Relaxed structures from a DFT study of gaseous VCl3I; name: trichloroiodovanadium

They can include metastable forms and fragments. An ion may have rearranged or come apart. Learned potentials proposed many of the starting structures.

The neutral form of VCl3I (3 Cl, 1 I and 1 V atoms, doublet), relaxed in ωB97X-D3(BJ):
5
pbc="F F F"
V 0.097 -0.002 0.028
Cl 0.871 -1.717 -0.946
Cl 1.216 1.746 -0.382
Cl -0.004 -0.442 2.098
I -2.18 0.415 -0.798

The cation of VCl3I (3 Cl, 1 I and 1 V atoms, charge +1, singlet), relaxed in ωB97X-D3(BJ):
5
pbc="F F F"
V 0.076 -0.013 0.026
Cl 0.845 -1.63 -0.97
Cl 1.186 1.663 -0.376
Cl 0.034 -0.373 2.043
I -2.141 0.353 -0.723

The anion of VCl3I (3 Cl, 1 I and 1 V atoms, charge -1, triplet), relaxed in ωB97X-D3(BJ):
5
pbc="F F F"
V 0.087 -0.013 0.032
Cl 0.992 -1.756 -1.015
Cl 1.253 1.835 -0.388
Cl -0.008 -0.389 2.223
I -2.324 0.323 -0.852

The neutral form of VCl2I (2 Cl, 1 I and 1 V atoms, triplet), relaxed in ωB97X-D3(BJ):
4
pbc="F F F"
V -0.089 -0.089 -0.034
Cl 0.488 -2.152 0.113
Cl -2.006 0.617 -0.695
I 1.607 1.624 0.616

The cation of VCl2I (2 Cl, 1 I and 1 V atoms, charge +1, doublet), relaxed in ωB97X-D3(BJ):
4
pbc="F F F"
V -0.122 -0.08 0.117
Cl 0.521 -2.036 0.075
Cl -1.904 0.516 -0.727
I 1.506 1.599 0.536

The anion of VCl2I (2 Cl, 1 I and 1 V atoms, charge -1, quartet), relaxed in ωB97X-D3(BJ):
4
pbc="F F F"
V -0.151 -0.094 0.189
Cl 0.49 -2.273 -0.139
Cl -2.105 0.694 -0.72
I 1.766 1.673 0.67
